Relaxed crystal structures

Co2NbSn (Fm-3m), relaxed in r2SCAN+rVV10:
{"group": "Fm-3m", "cell": {"a": 6.142}, "sites": [["Co", "8c", 0.25, 0.25, 0.25], ["Nb", "4a", 0, 0, 0], ["Sn", "4b", 0.5, 0.5, 0.5]]}

NbCo2Zn (Fm-3m), relaxed in r2SCAN+rVV10:
{"group": "Fm-3m", "cell": {"a": 5.904}, "sites": [["Co", "8c", 0.25, 0.25, 0.25], ["Nb", "4a", 0, 0, 0], ["Zn", "4b", 0.5, 0.5, 0.5]]}

NiNbN2 (C2/m), relaxed in r2SCAN+rVV10:
{"group": "C2/m", "cell": {"a": 11.436, "b": 3.142, "c": 5.432, "beta": 97.15}, "sites": [["Ni", "4i", 0.2479, 0, 0.8305], ["Nb", "2a", 0, 0, 0], ["Nb", "2d", 0, 0.5, 0.5], ["N", "4i", 0.0936, 0, 0.6898], ["N", "4i", 0.406, 0, 0.8067]]}

CuNbN2 (C2/m), relaxed in r2SCAN+rVV10:
{"group": "C2/m", "cell": {"a": 11.691, "b": 3.136, "c": 5.432, "beta": 98.88}, "sites": [["Cu", "4i", 0.25, 0, 0.7584], ["Nb", "2a", 0, 0, 0], ["Nb", "2d", 0, 0.5, 0.5], ["N", "4i", 0.0915, 0, 0.697], ["N", "4i", 0.4084, 0, 0.8028]]}

FeNbSe2 (P3m1), relaxed in r2SCAN+rVV10:
{"group": "P3m1", "cell": {"a": 3.899, "c": 6.185}, "sites": [["Nb", "1a", 0, 0, 0], ["Fe", "1b", "1/3", "2/3", 0.8353], ["Se", "1b", "1/3", "2/3", 0.232], ["Se", "1c", "2/3", "1/3", 0.7108]]}

NbCoPd2 (I4/mmm), relaxed in r2SCAN:
{"group": "I4/mmm", "cell": {"a": 3.835, "c": 7.917}, "sites": [["Nb", "2a", 0, 0, 0], ["Co", "2b", 0, 0, 0.5], ["Pd", "4d", 0, 0.5, 0.25]]}

NbCoPt2 (I4/mmm), relaxed in r2SCAN:
{"group": "I4/mmm", "cell": {"a": 3.872, "c": 7.87}, "sites": [["Nb", "2a", 0, 0, 0], ["Co", "2b", 0, 0, 0.5], ["Pt", "4d", 0, 0.5, 0.25]]}

NbCoPt2 (I4/mmm), relaxed in r2SCAN+rVV10:
{"group": "I4/mmm", "cell": {"a": 3.856, "c": 7.853}, "sites": [["Nb", "2a", 0, 0, 0], ["Co", "2b", 0, 0, 0.5], ["Pt", "4d", 0, 0.5, 0.25]]}

NbCo2Pt (I4/mmm), relaxed in r2SCAN:
{"group": "I4/mmm", "cell": {"a": 4.245, "c": 6.159}, "sites": [["Nb", "2a", 0, 0, 0], ["Pt", "2b", 0, 0, 0.5], ["Co", "4d", 0, 0.5, 0.25]]}

NbCo2Pd (I4/mmm), relaxed in r2SCAN:
{"group": "I4/mmm", "cell": {"a": 4.343, "c": 5.837}, "sites": [["Nb", "2a", 0, 0, 0], ["Co", "4d", 0, 0.5, 0.25], ["Pd", "2b", 0, 0, 0.5]]}

NbCo2Au (Fm-3m), relaxed in r2SCAN+rVV10:
{"group": "Fm-3m", "cell": {"a": 6.075}, "sites": [["Co", "8c", 0.25, 0.25, 0.25], ["Nb", "4a", 0, 0, 0], ["Au", "4b", 0.5, 0.5, 0.5]]}

NbCo2Pt (I-4m2), relaxed in r2SCAN+rVV10:
{"group": "I-4m2", "cell": {"a": 3.75, "c": 7.632}, "sites": [["Nb", "2a", 0, 0, 0], ["Co", "2b", 0, 0, 0.5], ["Co", "2c", 0, 0.5, 0.25], ["Pt", "2d", 0, 0.5, 0.75]]}

NbCo2Pt (I-4m2), relaxed in r2SCAN:
{"group": "I-4m2", "cell": {"a": 3.765, "c": 7.652}, "sites": [["Nb", "2a", 0, 0, 0], ["Co", "2b", 0, 0, 0.5], ["Co", "2c", 0, 0.5, 0.25], ["Pt", "2d", 0, 0.5, 0.75]]}

NbCo2Pt (P4/mmm), relaxed in r2SCAN+rVV10:
{"group": "P4/mmm", "cell": {"a": 3.798, "c": 3.619}, "sites": [["Nb", "1a", 0, 0, 0], ["Pt", "1c", 0.5, 0.5, 0], ["Co", "2e", 0, 0.5, 0.5]]}
